Relaxed point defects in Sr3Sc2Zn2As2O5 (I4/mmm)

Each is one defect in a periodic cell, named by the atoms that it adds and removes. Nearby atoms may have rearranged, and its site needn't be the most stable one. Unless it was free, the lattice is the bulk crystal's, which may come from another functional.

Sr in place of one O atom (As18O44Sc18Sr28Zn18, charge +4), relaxed in r2SCAN:
126
Lattice="12.3472 0 0 0 12.3472 0 6.1736 6.1736 13.6343" pbc="T T T"
O 3.597 0.001 -0.001
O 8.954 0.001 0.002
Sr 6.048 2.085 0.006
Sr 2.063 2.253 -0.001
Sr 10.021 2.672 0.002
O 4.134 4.033 0.001
O 0.012 4.35 -0.001
O 8.189 4.355 0.001
Sr 1.946 6.174 -0.001
Sr 6.084 6.173 0.002
O 0.013 7.998 0
O 8.187 7.993 0.001
O 4.134 8.315 0
Sr 10.018 9.677 0.001
Sr 6.049 10.263 0
O 12.325 1.829 1.664
O 12.323 10.518 1.67
O 6.194 12.347 1.838
Sc 4.056 12.347 1.929
Sc 8.317 12.348 1.886
Sc 4.102 4.122 1.979
Sc 12.358 4.099 1.967
Sc 8.158 4.201 2.012
Sc 8.158 8.146 2.011
Sc 4.102 8.227 1.978
Sc 12.358 8.25 1.967
O 8.23 2.085 2.104
O 10.287 4.102 2.147
O 10.286 8.245 2.147
O 8.233 10.263 2.105
O 4.154 2.045 2.233
O 2.035 4.022 2.228
O 6.144 4.149 2.249
O 4.047 6.174 2.179
O 2.035 8.325 2.228
O 4.152 10.303 2.235
O 12.378 6.174 2.251
O 6.144 8.2 2.251
O 8.222 6.174 2.442
O 10.332 12.349 2.479
O 2.096 12.349 2.615
Sc 12.454 12.349 2.602
Sr 6.19 2.034 3.664
Sr 10.167 2.106 3.748
Sr 2.053 6.174 3.728
Sr 10.318 6.174 3.743
Sr 10.169 10.244 3.747
Sr 6.19 10.314 3.663
Sr 6.117 6.174 3.796
Sr 2.241 2.113 3.875
Sr 2.24 10.235 3.874
As 12.357 4.075 5.211
As 12.356 8.273 5.215
As 4.137 4.133 5.344
As 8.217 4.104 5.309
As 4.136 8.218 5.341
As 8.218 8.241 5.307
As 8.185 12.346 5.314
As 12.367 12.348 5.331
As 4.204 12.35 5.379
Zn 12.371 6.173 6.724
Zn 6.184 4.069 6.82
Zn 10.325 4.104 6.76
Zn 14.393 4.114 6.806
Zn 8.278 6.173 6.798
Zn 10.325 8.244 6.761
Zn 14.394 8.234 6.807
Zn 6.184 8.275 6.819
Zn 12.36 10.245 6.814
Zn 8.224 10.285 6.829
Zn 10.265 12.347 6.77
Zn 14.451 12.348 6.835
Zn 8.224 14.404 6.83
Zn 12.361 14.45 6.815
Zn 4.092 6.175 6.861
Zn 4.152 10.278 6.874
Zn 6.199 12.345 6.911
Zn 4.152 14.418 6.875
As 6.195 6.172 8.3
As 10.377 6.174 8.257
As 14.36 6.173 8.32
As 10.314 10.304 8.293
As 14.393 10.28 8.327
As 10.314 14.389 8.293
As 14.394 14.416 8.329
As 6.188 10.246 8.421
As 6.186 14.445 8.42
Sr 8.416 8.287 9.759
Sr 12.292 12.346 9.84
Sr 8.415 16.408 9.759
Sr 16.344 8.277 9.89
Sr 8.229 12.347 9.906
Sr 16.491 12.347 9.893
Sr 16.343 16.417 9.889
Sr 12.366 8.207 9.973
Sr 12.366 16.488 9.972
Sc 6.282 6.174 11.028
O 8.27 6.174 11.018
O 16.506 6.172 11.159
O 14.396 12.347 11.195
O 10.326 8.219 11.4
O 8.211 10.197 11.407
O 12.319 10.322 11.385
O 6.205 12.348 11.382
O 12.319 14.373 11.383
O 8.211 14.499 11.407
O 10.326 16.476 11.402
O 14.406 8.258 11.529
O 16.462 10.276 11.488
O 10.22 12.347 11.457
O 16.461 14.419 11.489
O 14.404 16.436 11.532
Sc 14.333 10.374 11.625
Sc 14.333 14.32 11.625
Sc 10.232 6.175 11.704
Sc 6.185 10.272 11.665
Sc 10.278 10.295 11.657
Sc 6.185 14.423 11.666
Sc 10.278 14.4 11.656
O 12.369 6.174 11.795
Sc 14.492 6.174 11.752
O 6.15 8.005 11.96
O 6.153 16.69 11.96
Sr 17.504 6.173 13.631
Sr 16.574 12.349 13.632
Sr 8.238 16.268 13.631
